Relaxed structures from a DFT study of Ge on In's site beside a vacancy of Se in free-standing monolayer InSe

They can include metastable forms and reference structures, such as a clean host or a free molecule. Learned potentials proposed many of the starting structures, and made any amorphous part.

A slab (GeIn71Se71, charge +2, net moment 1 μB), relaxed in r2SCAN+rVV10:
143
Lattice="24.0428 0 0 -12.0214 20.8217 0 0 0 21" pbc="T T F"
Se 0.001 2.252 7.825
Se 4.058 2.317 7.771
Se 19.983 2.317 7.772
Se -2.008 5.825 7.818
Se 2.007 5.829 7.812
Se 12.02 16.149 7.775
Se -7.985 16.162 7.807
Se 7.983 16.163 7.809
Se -9.984 19.633 7.848
Se -5.977 19.649 7.808
Se 5.974 19.648 7.81
Se 9.98 19.635 7.849
Se 8.025 2.313 7.873
Se 12.021 2.312 7.879
Se 16.017 2.312 7.875
Se 6.019 5.794 7.868
Se 10.02 5.782 7.881
Se 14.021 5.782 7.881
Se 18.021 5.794 7.869
Se 12.02 9.246 7.878
Se -4.009 9.259 7.872
Se -0.001 9.273 7.856
Se 4.007 9.259 7.875
Se 8.012 9.251 7.874
Se 16.029 9.251 7.875
Se -6.003 12.713 7.868
Se -2.002 12.727 7.865
Se 2 12.727 7.865
Se 6.001 12.714 7.867
Se 10.007 12.706 7.859
Se 14.033 12.707 7.859
Se -3.996 16.188 7.857
Se -0.001 16.193 7.864
Se 3.994 16.188 7.858
Se -1.995 19.664 7.868
Se 1.993 19.664 7.869
In 2.031 3.477 8.927
In 22.012 3.471 8.93
In 10.008 17.263 9.049
In 14.034 17.262 9.048
In 12.02 20.724 9.021
In 4.075 0.008 9.053
In 19.964 0.009 9.054
In 6.035 3.484 9.123
In 18.006 3.485 9.125
In 0.001 6.971 9.105
In 4.026 6.957 9.135
In 20.014 6.957 9.134
In -2.007 10.427 9.144
In 2.004 10.427 9.145
In -4.004 13.88 9.144
In -0.001 13.886 9.147
In 4.002 13.879 9.144
In 8.006 13.864 9.132
In 12.02 13.851 9.113
In 16.035 13.865 9.132
In -6.003 17.338 9.109
In -1.999 17.348 9.144
In 1.997 17.348 9.144
In 6.001 17.338 9.11
In -3.995 20.811 9.134
In 3.992 20.811 9.136
In 12.02 0 9.157
In 10.029 3.475 9.158
In 14.012 3.474 9.159
In 8.03 6.949 9.158
In 12.021 6.941 9.163
In 16.011 6.949 9.158
In 6.018 10.412 9.155
In 10.018 10.4 9.152
In 14.022 10.401 9.152
In 18.024 10.411 9.154
Ge -0.003 0.088 11.749
In 2.315 3.649 11.701
In 21.726 3.641 11.705
In 4.023 0.042 11.822
In 20.013 0.042 11.823
In 10.052 17.274 11.824
In 13.99 17.273 11.824
In 12.019 -0.001 11.945
In 6.047 3.49 11.92
In 10.026 3.473 11.946
In 14.014 3.473 11.946
In 17.994 3.49 11.922
In 0.001 6.965 11.887
In 4.037 6.973 11.93
In 8.03 6.952 11.945
In 16.011 6.951 11.946
In 20.004 6.972 11.929
In -2.004 10.428 11.93
In 2 10.428 11.93
In 6.023 10.424 11.942
In 10.018 10.406 11.94
In 14.022 10.407 11.939
In 18.019 10.422 11.942
In -8.023 13.892 11.923
In -4.011 13.89 11.93
In -0.001 13.891 11.934
In 4.008 13.889 11.931
In 8.021 13.892 11.924
In 12.02 13.854 11.905
In -6.025 17.355 11.896
In -2.006 17.353 11.93
In 2.004 17.353 11.93
In 6.023 17.353 11.897
In -4.025 20.811 11.923
In 4.021 20.81 11.924
In 12.02 6.942 11.952
Se -10.216 19.778 12.886
Se 10.211 19.779 12.887
Se 3.96 2.314 13.181
Se 7.996 2.304 13.206
Se 12.02 2.31 13.228
Se 16.044 2.304 13.206
Se 20.078 2.313 13.186
Se -1.978 5.741 13.177
Se 1.978 5.743 13.182
Se 6.004 5.782 13.212
Se 10.014 5.78 13.228
Se 14.027 5.78 13.229
Se 18.037 5.782 13.213
Se -0.002 9.237 13.2
Se -4.001 9.256 13.214
Se 4 9.257 13.213
Se 8.013 9.258 13.226
Se 12.021 9.258 13.222
Se 16.028 9.258 13.225
Se -6.022 12.743 13.209
Se -2.007 12.731 13.212
Se 2.005 12.731 13.213
Se 6.019 12.744 13.209
Se 10.019 12.734 13.201
Se 14.022 12.735 13.2
Se -8.052 16.243 13.18
Se -4.033 16.214 13.194
Se -0.001 16.203 13.211
Se 4.03 16.213 13.195
Se 8.052 16.242 13.18
Se 12.021 16.198 13.177
Se -6.089 19.68 13.174
Se -2.026 19.669 13.208
Se 2.021 19.668 13.209
Se 6.084 19.678 13.176

A slab (GeIn71Se71, net moment 1 μB), relaxed in r2SCAN+rVV10:
143
Lattice="24.0428 0 0 -12.0214 20.8217 0 0 0 21" pbc="T T F"
Se -0.003 2.197 7.775
Se 3.994 2.323 7.812
Se 20.044 2.323 7.811
Se 12.019 16.144 7.77
Se -7.997 16.164 7.815
Se 7.989 16.163 7.812
Se -10.031 19.646 7.812
Se 10.022 19.645 7.806
Se -6.001 19.661 7.812
Se 5.993 19.66 7.808
Se 7.996 2.324 7.893
Se 12.019 2.323 7.903
Se 16.042 2.323 7.892
Se -1.983 5.783 7.854
Se 1.977 5.787 7.853
Se 5.998 5.781 7.873
Se 10.011 5.776 7.899
Se 14.028 5.776 7.9
Se 18.04 5.781 7.874
Se -3.999 9.246 7.879
Se 3.994 9.247 7.877
Se 8.004 9.237 7.883
Se 12.02 9.234 7.887
Se 16.035 9.237 7.885
Se -0.003 9.271 7.857
Se -6.005 12.709 7.869
Se -2.005 12.735 7.867
Se 1.998 12.735 7.866
Se 5.998 12.709 7.865
Se 10.007 12.695 7.859
Se 14.031 12.695 7.86
Se -4.005 16.198 7.857
Se -0.004 16.207 7.867
Se 3.997 16.197 7.855
Se -2.006 19.678 7.873
Se 1.999 19.678 7.872
In 10.019 17.317 9.033
In 14.016 17.317 9.037
In -1.947 3.425 9.069
In 1.94 3.427 9.061
In 5.966 3.466 9.145
In 18.073 3.465 9.144
In -3.986 6.923 9.143
In 3.982 6.925 9.14
In -0.004 6.962 9.147
In -2 10.421 9.144
In 1.994 10.421 9.143
In -4.01 13.888 9.139
In -0.003 13.893 9.143
In 4.004 13.887 9.137
In 8.007 13.87 9.125
In 12.018 13.863 9.108
In 16.031 13.871 9.128
In -6.022 17.357 9.105
In -2.009 17.361 9.141
In 2.002 17.361 9.14
In 6.014 17.356 9.102
In -8.019 20.818 9.054
In -4.027 20.817 9.138
In 4.02 20.816 9.136
In 8.011 20.816 9.051
In 12.018 0.002 9.16
In 10.004 3.465 9.177
In 14.035 3.464 9.177
In 7.997 6.927 9.163
In 12.02 6.926 9.173
In 16.042 6.927 9.165
In -6.003 10.4 9.154
In 5.998 10.4 9.151
In 10.011 10.391 9.152
In 14.028 10.392 9.154
In 12.015 20.737 9.18
In 3.94 0.054 11.827
In 20.091 0.051 11.824
In 10.064 17.343 11.808
In 13.97 17.348 11.812
In 7.959 0.008 11.924
In 12.018 0.007 11.945
In 16.077 0.007 11.922
Ge -0.014 0.291 11.881
In -1.573 3.415 11.87
In 1.595 3.436 11.865
In 5.861 3.47 11.931
In 18.183 3.468 11.93
In -3.964 6.91 11.927
In 3.963 6.915 11.925
In 7.986 6.922 11.949
In -0.005 6.999 11.934
In -6.003 10.408 11.939
In -2.005 10.439 11.929
In 2 10.439 11.928
In 5.999 10.41 11.936
In 10.009 10.395 11.937
In 14.03 10.395 11.938
In -8.028 13.9 11.915
In -4.022 13.909 11.923
In -0.003 13.907 11.928
In 4.015 13.908 11.921
In 8.021 13.898 11.912
In 12.019 13.868 11.895
In -6.05 17.385 11.891
In -2.019 17.374 11.926
In 2.012 17.374 11.925
In 6.042 17.383 11.888
In 9.977 3.462 11.963
In 14.064 3.461 11.963
In 12.02 6.923 11.958
In 16.054 6.921 11.95
Se -10.225 19.767 12.936
Se 10.207 19.757 12.938
Se 3.739 2.343 13.102
Se 20.306 2.34 13.097
Se 7.912 2.323 13.189
Se 12.02 2.32 13.218
Se 16.129 2.321 13.188
Se -1.95 5.736 13.175
Se 1.948 5.746 13.176
Se 5.963 5.773 13.215
Se 9.999 5.779 13.229
Se 14.04 5.778 13.23
Se 18.076 5.77 13.216
Se -3.989 9.242 13.197
Se 3.986 9.245 13.196
Se 7.999 9.246 13.213
Se 12.019 9.249 13.216
Se 16.039 9.245 13.215
Se -0.003 9.302 13.219
Se -6.023 12.742 13.195
Se 6.017 12.742 13.193
Se 10.017 12.726 13.186
Se 14.02 12.727 13.188
Se -2.016 12.758 13.201
Se 2.01 12.758 13.2
Se -8.07 16.246 13.154
Se -4.047 16.234 13.183
Se -0.003 16.226 13.198
Se 4.04 16.233 13.181
Se 8.061 16.243 13.151
Se 12.017 16.196 13.152
Se -6.118 19.703 13.165
Se -2.039 19.689 13.2
Se 2.032 19.689 13.199
Se 6.108 19.7 13.163

A slab (GeIn71Se71, charge +1), relaxed in r2SCAN+rVV10:
143
Lattice="24.0428 0 0 -12.0214 20.8217 0 0 0 21" pbc="T T F"
Se 0.002 2.196 7.745
Se 4.051 2.312 7.804
Se 19.994 2.305 7.806
Se 7.989 16.173 7.84
Se 12.02 16.167 7.802
Se -5.988 19.65 7.828
Se 5.97 19.644 7.82
Se -10.035 19.669 7.847
Se 10.014 19.663 7.834
Se 8.024 2.314 7.897
Se 12.02 2.314 7.908
Se 16.018 2.311 7.897
Se -2.002 5.784 7.87
Se 2.006 5.8 7.854
Se 6.025 5.794 7.889
Se 10.023 5.786 7.915
Se 14.024 5.784 7.917
Se 18.023 5.788 7.893
Se -4.008 9.24 7.913
Se 4.005 9.248 7.906
Se -0.004 9.259 7.877
Se 8.016 9.256 7.91
Se 12.023 9.253 7.917
Se 16.028 9.252 7.916
Se -6.011 12.711 7.91
Se -2.008 12.715 7.899
Se 1.995 12.715 7.897
Se 6.003 12.713 7.9
Se 10.013 12.717 7.895
Se 14.028 12.716 7.899
Se -8.003 16.177 7.852
Se -4.002 16.181 7.884
Se -0.008 16.185 7.893
Se 3.986 16.179 7.879
Se -2.003 19.661 7.896
Se 1.987 19.66 7.893
In 1.966 3.415 8.93
In 22.075 3.4 8.954
In 6.021 3.478 9.145
In 18.025 3.471 9.147
In 0.001 6.954 9.136
In 12.02 13.888 9.149
In -6.01 17.347 9.133
In 5.997 17.342 9.125
In 10.015 17.324 9.062
In 14.015 17.33 9.075
In -7.993 20.808 9.067
In 7.974 20.798 9.064
In 10.023 3.472 9.185
In 14.02 3.47 9.186
In 4.02 6.935 9.16
In 8.025 6.948 9.186
In 12.024 6.944 9.196
In 16.023 6.943 9.19
In 20.027 6.926 9.171
In -2.003 10.409 9.176
In 1.997 10.409 9.172
In 6.012 10.409 9.185
In 10.02 10.414 9.187
In 14.025 10.413 9.191
In 18.031 10.404 9.193
In -8.015 13.883 9.169
In -4.008 13.877 9.175
In -0.006 13.876 9.175
In 3.999 13.875 9.169
In 8.009 13.881 9.161
In -2.008 17.344 9.169
In 1.994 17.343 9.166
In 12.005 20.735 9.201
In -4.014 20.81 9.154
In -0.007 20.819 9.179
In 4.001 20.806 9.151
In 2.123 3.494 11.731
In 3.987 0.036 11.84
In 20.018 0.014 11.838
Ge -0.057 0.459 11.84
In 22.018 3.372 11.761
In 10.067 17.4 11.839
In 6.014 3.488 11.935
In 18.044 3.476 11.935
In 0 6.928 11.913
In 4.017 6.927 11.95
In 8.028 13.921 11.949
In 12.021 13.915 11.939
In -6.035 17.368 11.919
In 6.016 17.358 11.911
In 13.952 17.426 11.852
In -4.043 20.814 11.942
In 4.022 20.809 11.939
In 10.018 3.472 11.972
In 14.029 3.469 11.973
In 12.026 6.947 11.982
In 16.031 6.944 11.977
In 20.05 6.893 11.958
In 8.024 6.952 11.972
In -6.009 10.407 11.98
In -2.001 10.401 11.961
In 1.993 10.402 11.958
In 6.014 10.417 11.972
In 10.021 10.427 11.973
In 14.026 10.425 11.977
In -8.036 13.926 11.957
In -4.016 13.886 11.96
In -0.007 13.877 11.961
In 4.004 13.882 11.954
In -2.017 17.349 11.954
In 2 17.348 11.952
In -0.009 20.819 11.964
Se -10.273 19.908 12.915
Se 10.22 19.864 12.92
Se -1.939 5.617 13.146
Se 3.938 2.322 13.176
Se 7.983 2.309 13.221
Se 12.021 2.309 13.246
Se 16.063 2.302 13.218
Se 20.108 2.295 13.174
Se 1.969 5.674 13.167
Se 6.005 5.778 13.237
Se 18.047 5.763 13.242
Se -3.989 9.208 13.232
Se -0.003 9.208 13.23
Se 3.994 9.229 13.23
Se 8.015 9.263 13.25
Se -6.031 12.744 13.231
Se -2.013 12.715 13.236
Se 2.001 12.715 13.233
Se 6.023 12.747 13.227
Se 10.024 12.759 13.225
Se 14.013 12.757 13.23
Se -4.043 16.213 13.219
Se -0.008 16.196 13.231
Se 4.025 16.207 13.213
Se -8.089 16.292 13.179
Se 8.068 16.281 13.174
Se 12.013 16.258 13.192
Se -6.098 19.689 13.193
Se -2.035 19.669 13.224
Se 2.015 19.666 13.223
Se 6.066 19.672 13.194
Se 10.016 5.783 13.251
Se 14.033 5.78 13.253
Se 12.022 9.266 13.252
Se 16.029 9.256 13.255

A slab (GeIn71Se71, charge -1), relaxed in r2SCAN+rVV10:
143
Lattice="24.0428 0 0 -12.0214 20.8217 0 0 0 21" pbc="T T F"
Se 3.956 2.334 7.839
Se 20.087 2.334 7.84
Se 5.994 12.704 7.848
Se 10.006 12.681 7.837
Se 14.036 12.68 7.837
Se 12.021 16.136 7.754
Se -7.99 16.154 7.799
Se 7.988 16.154 7.796
Se -10.027 19.634 7.776
Se 10.025 19.634 7.78
Se -6.016 19.671 7.83
Se 6.014 19.672 7.83
Se 0.002 2.173 7.918
Se 7.98 2.33 7.914
Se 12.022 2.327 7.916
Se 16.064 2.33 7.917
Se -1.967 5.757 7.888
Se 1.965 5.76 7.881
Se 5.983 5.769 7.893
Se 10.007 5.768 7.902
Se 14.035 5.768 7.904
Se 18.058 5.769 7.895
Se -3.99 9.242 7.877
Se 3.988 9.243 7.875
Se 7.999 9.223 7.873
Se 12.021 9.219 7.874
Se 16.043 9.223 7.876
Se -0.002 9.263 7.877
Se -5.996 12.703 7.852
Se -2.001 12.74 7.864
Se 1.999 12.74 7.863
Se -4.004 16.206 7.853
Se -0.001 16.218 7.866
Se 4.002 16.206 7.853
Se -2.008 19.688 7.878
Se 2.007 19.689 7.877
In 10.021 17.326 9.015
In 14.02 17.328 9.016
In 3.96 0.005 9.062
In 20.08 0.005 9.064
In 3.953 6.913 9.148
In -5.995 10.394 9.141
In -1.997 10.422 9.145
In 1.995 10.422 9.144
In 5.994 10.395 9.138
In 10.009 10.381 9.134
In 14.033 10.38 9.135
In -4.011 13.892 9.129
In -0.001 13.9 9.138
In 4.01 13.891 9.127
In 8.007 13.864 9.104
In 12.021 13.857 9.081
In 16.033 13.863 9.106
In -6.031 17.361 9.101
In -2.011 17.368 9.138
In 2.009 17.369 9.138
In 6.03 17.36 9.1
In -4.038 20.819 9.147
In 4.037 20.819 9.148
In 12.021 0.003 9.166
In -1.938 3.423 9.234
In 1.94 3.429 9.235
In 5.924 3.449 9.169
In 18.12 3.449 9.171
In 9.995 3.459 9.187
In 14.047 3.46 9.188
In -3.956 6.914 9.152
In 0 6.942 9.179
In 7.984 6.915 9.164
In 12.02 6.915 9.168
In 16.057 6.914 9.167
In 12.023 20.662 9.267
In 3.892 0.057 11.844
In 20.148 0.057 11.847
In 10.057 17.321 11.791
In 13.981 17.327 11.792
In 7.946 0.013 11.931
In 16.094 0.013 11.932
In -3.956 6.943 11.936
In 3.954 6.943 11.932
In 7.975 6.909 11.948
In -6.004 10.417 11.924
In 6.002 10.418 11.921
In 10.008 10.381 11.918
In 14.033 10.381 11.919
In -2.008 10.46 11.93
In 2.006 10.459 11.928
In 12.021 13.849 11.866
In -4.025 13.92 11.913
In -0.001 13.923 11.923
In 4.024 13.919 11.911
In 8.021 13.886 11.889
In 16.018 13.887 11.891
In -6.061 17.388 11.887
In -2.021 17.386 11.923
In 2.019 17.386 11.923
In 6.059 17.388 11.886
In 12.02 0.011 11.95
Ge -0.002 0.234 11.986
In -1.459 3.48 12.032
In 1.46 3.487 12.031
In 5.794 3.456 11.959
In 9.963 3.456 11.972
In 14.079 3.456 11.973
In 18.248 3.456 11.961
In 12.02 6.91 11.953
In 16.067 6.909 11.951
In 0 7.023 11.974
Se -10.183 19.666 12.993
Se 10.18 19.661 12.989
Se -8.06 16.211 13.141
Se 8.056 16.209 13.142
Se 12.021 16.163 13.121
Se 3.694 2.335 13.152
Se 7.893 2.327 13.194
Se 12.021 2.324 13.221
Se 16.148 2.327 13.194
Se 20.348 2.334 13.156
Se -1.977 5.848 13.245
Se 5.955 5.778 13.218
Se 9.997 5.779 13.23
Se 14.043 5.779 13.231
Se 18.086 5.777 13.221
Se 1.978 5.851 13.246
Se 7.999 9.243 13.199
Se 12.02 9.241 13.201
Se 16.042 9.243 13.201
Se -4.001 9.283 13.201
Se 4 9.283 13.197
Se -0.001 9.354 13.226
Se -6.022 12.746 13.183
Se 6.021 12.744 13.182
Se 10.018 12.711 13.161
Se 14.022 12.71 13.164
Se -2.016 12.785 13.196
Se 2.015 12.784 13.194
Se -4.048 16.242 13.175
Se -0.001 16.241 13.193
Se 4.046 16.242 13.173
Se -6.127 19.704 13.157
Se -2.04 19.696 13.202
Se 2.037 19.696 13.203
Se 6.124 19.703 13.158

A slab (GeIn71Se71, charge -2, net moment 1 μB), relaxed in r2SCAN+rVV10:
143
Lattice="24.0428 0 0 -12.0214 20.8217 0 0 0 21" pbc="T T F"
Se -2.032 5.875 7.642
Se 19.975 2.263 7.743
Se 2.029 5.861 7.666
Se 4.048 2.261 7.779
Se 8.026 2.304 7.844
Se 12.014 2.313 7.834
Se 16.001 2.305 7.833
Se -0.013 2.41 7.799
Se 6.022 5.791 7.823
Se 10.021 5.799 7.841
Se 14.013 5.8 7.836
Se 18.015 5.796 7.812
Se -4.039 9.295 7.826
Se -0.001 9.29 7.799
Se 4.034 9.29 7.832
Se 8.029 9.288 7.86
Se 12.018 9.294 7.873
Se 16.008 9.291 7.855
Se -2.017 12.75 7.852
Se 2.014 12.748 7.852
Se -6.044 12.772 7.894
Se 6.042 12.769 7.897
Se 10.032 12.783 7.928
Se 14.008 12.784 7.926
Se -4.037 16.214 7.903
Se -0.003 16.201 7.871
Se 4.032 16.212 7.899
Se -6.046 19.669 7.911
Se -2.012 19.66 7.867
Se 2.004 19.66 7.862
Se 6.034 19.666 7.893
Se -8.073 16.276 7.968
Se 8.068 16.273 7.956
Se 12.024 16.282 7.986
Se -10.15 19.802 8.212
Se 10.139 19.8 8.199
In 2.051 3.551 9.033
In 21.953 3.568 9.012
In -3.977 6.937 9.049
In -0.005 6.909 8.983
In 7.994 -0.001 9.144
In 12.018 0.004 9.123
In 16.043 0 9.133
In 5.978 3.454 9.083
In 10.013 3.475 9.111
In 14.018 3.476 9.105
In 18.054 3.454 9.064
In 3.975 6.935 9.061
In 8.006 6.953 9.109
In 12.019 6.962 9.12
In 16.031 6.955 9.1
In -6.022 10.437 9.134
In -2.008 10.412 9.092
In 2.004 10.412 9.095
In 6.018 10.435 9.138
In -0.001 13.88 9.131
In 2.007 17.355 9.148
In 20.009 0.071 9.246
In 10.017 10.451 9.158
In 14.021 10.451 9.156
In -8.031 13.949 9.201
In -4.014 13.894 9.156
In 4.011 13.893 9.155
In 8.028 13.951 9.2
In 12.021 13.967 9.224
In -6.033 17.382 9.216
In -2.011 17.354 9.151
In 6.03 17.383 9.204
In 4.019 0.063 9.274
In 10.048 17.426 9.343
In -10.053 17.429 9.357
In -0.014 0.377 9.572
In 1.935 3.165 11.827
In 22.095 3.167 11.797
In -3.935 6.823 11.837
In -0.004 6.789 11.778
In 3.937 6.827 11.849
In 5.995 3.441 11.869
In 18.043 3.444 11.85
In 10.018 3.47 11.892
In 14.019 3.471 11.887
In 7.999 6.942 11.891
In 16.039 6.943 11.882
In 12.02 6.953 11.904
In -1.992 10.349 11.874
In 1.99 10.35 11.877
In -5.988 10.377 11.917
In 5.988 10.381 11.921
In 10.011 10.435 11.941
In 14.028 10.435 11.939
In 0.001 13.846 11.917
In -3.995 13.855 11.94
In 3.996 13.857 11.938
In -2.001 17.337 11.936
In 2.003 17.339 11.932
In -4.012 20.808 11.93
In 0.002 20.819 11.907
In 4.018 20.811 11.92
In -8.005 13.91 11.986
In 8.01 13.921 11.986
In 12.021 13.959 12.01
In -6.014 17.354 12.004
In 6.018 17.359 11.992
In 8.046 20.807 12.034
Ge -0.013 1.316 12.098
In -10.029 17.479 12.139
In 10.04 17.488 12.123
In -8.048 20.791 12.063
Se -1.958 5.589 13.055
Se 1.952 5.596 13.063
Se 5.997 5.774 13.131
Se 18.043 5.774 13.115
Se -0.002 9.123 13.089
Se -3.981 9.162 13.131
Se 3.979 9.168 13.138
Se 4.06 2.346 13.22
Se 8.029 2.323 13.167
Se 12.021 2.319 13.174
Se 16.012 2.325 13.155
Se 19.974 2.352 13.205
Se 10.013 5.79 13.165
Se 14.029 5.79 13.161
Se 8.008 9.245 13.191
Se 16.032 9.243 13.186
Se 12.02 9.257 13.197
Se -5.99 12.682 13.21
Se -1.989 12.657 13.18
Se 1.991 12.659 13.181
Se 5.994 12.691 13.209
Se 10.012 12.729 13.239
Se 14.028 12.726 13.24
Se -3.978 16.16 13.224
Se 0.003 16.16 13.197
Se 3.984 16.165 13.217
Se -1.983 19.659 13.194
Se 1.993 19.66 13.189
Se 10.105 19.817 13.204
Se -7.982 16.181 13.301
Se 7.99 16.199 13.295
Se -5.947 19.656 13.271
Se 5.96 19.662 13.258
Se -10.07 19.776 13.263
Se 12.018 16.208 13.358

A slab (GeIn71Se71, charge +2, net moment 1 μB), relaxed in HSE06:
143
Lattice="24.2335 0 0 -12.1167 20.9868 0 0 0 21" pbc="T T F"
Se 4.09 2.335 7.79
Se 20.143 2.335 7.794
Se -2.026 5.872 7.836
Se 2.024 5.875 7.83
Se -8.049 16.291 7.822
Se 8.047 16.291 7.824
Se 12.116 16.277 7.785
Se -10.058 19.784 7.846
Se -6.03 19.808 7.834
Se 6.028 19.808 7.836
Se 10.056 19.786 7.846
Se 0.001 2.277 7.881
Se 8.089 2.332 7.889
Se 12.116 2.33 7.894
Se 16.144 2.331 7.89
Se 6.068 5.84 7.884
Se 10.099 5.828 7.893
Se 14.132 5.827 7.894
Se 18.163 5.84 7.884
Se -4.041 9.333 7.888
Se -0.001 9.344 7.877
Se 4.039 9.333 7.89
Se 8.075 9.324 7.885
Se 12.116 9.318 7.887
Se 16.156 9.324 7.886
Se -6.05 12.815 7.879
Se -2.018 12.828 7.883
Se 2.016 12.828 7.883
Se 6.048 12.815 7.879
Se 10.087 12.805 7.867
Se 14.144 12.806 7.867
Se -4.028 16.317 7.873
Se -0.001 16.323 7.882
Se 4.027 16.317 7.874
Se -2.012 19.821 7.887
Se 2.011 19.821 7.888
In 2.061 3.512 8.929
In 22.175 3.508 8.934
In 10.089 17.4 9.04
In 14.144 17.398 9.04
In 12.117 20.866 8.993
In 4.097 0.007 9.051
In 20.136 0.007 9.054
In 6.087 3.513 9.119
In 18.145 3.514 9.12
In 0 7.024 9.103
In 4.061 7.014 9.13
In 8.096 7.006 9.149
In 16.135 7.005 9.149
In 20.168 7.015 9.13
In -2.024 10.509 9.14
In 2.022 10.509 9.14
In 6.067 10.496 9.145
In 10.099 10.482 9.14
In 14.132 10.482 9.14
In 18.165 10.495 9.145
In -4.037 13.99 9.137
In -0.001 13.996 9.142
In 4.035 13.99 9.138
In 8.071 13.972 9.121
In 12.115 13.959 9.1
In 16.161 13.972 9.12
In -6.051 17.474 9.104
In -2.015 17.486 9.14
In 2.014 17.486 9.14
In 6.049 17.474 9.106
In -4.027 20.979 9.131
In 4.025 20.979 9.133
In 12.116 0.001 9.153
In 10.11 3.503 9.151
In 14.123 3.503 9.152
In 12.116 6.996 9.153
In 2.401 3.718 11.708
In 21.833 3.713 11.712
Ge 12.117 20.977 11.737
In 4.043 0.04 11.837
In 20.188 0.04 11.84
In 10.13 17.406 11.83
In 14.103 17.405 11.83
In 6.11 3.518 11.932
In 18.12 3.52 11.934
In 0 7.017 11.9
In 4.078 7.04 11.941
In 20.15 7.042 11.94
In -2.021 10.512 11.94
In 2.018 10.512 11.94
In 6.075 10.51 11.947
In 10.099 10.489 11.942
In 14.131 10.489 11.942
In 18.157 10.509 11.947
In -4.044 14 11.938
In -0.001 14.002 11.943
In 4.041 14 11.939
In 8.085 13.996 11.926
In 12.115 13.961 11.906
In 16.147 13.997 11.926
In -6.074 17.49 11.905
In -2.023 17.49 11.94
In 2.021 17.49 11.94
In 6.072 17.489 11.907
In -4.056 20.977 11.934
In 4.054 20.977 11.935
In 12.115 -0.001 11.954
In 10.109 3.502 11.953
In 14.122 3.502 11.953
In 8.098 7.009 11.951
In 12.115 6.998 11.956
In 16.132 7.01 11.951
Se -10.29 19.906 12.902
Se 10.289 19.907 12.903
Se 4.011 2.334 13.18
Se 8.069 2.323 13.197
Se 12.115 2.328 13.215
Se 16.162 2.323 13.198
Se 20.218 2.334 13.183
Se -2.009 5.807 13.177
Se 2.005 5.807 13.181
Se 6.059 5.831 13.199
Se 10.096 5.828 13.213
Se 14.135 5.828 13.213
Se 18.171 5.833 13.202
Se -4.039 9.339 13.204
Se -0.002 9.311 13.186
Se 4.037 9.338 13.202
Se 8.079 9.333 13.209
Se 12.116 9.331 13.205
Se 16.152 9.333 13.208
Se -6.071 12.844 13.194
Se -2.024 12.833 13.199
Se 2.021 12.833 13.199
Se 6.069 12.844 13.195
Se 10.1 12.833 13.182
Se 14.132 12.833 13.182
Se -4.066 16.342 13.181
Se -0.001 16.332 13.199
Se 4.063 16.341 13.183
Se 12.116 16.32 13.158
Se -8.115 16.361 13.163
Se 8.114 16.361 13.162
Se -6.138 19.836 13.158
Se -2.041 19.824 13.196
Se 2.038 19.824 13.197
Se 6.135 19.835 13.16
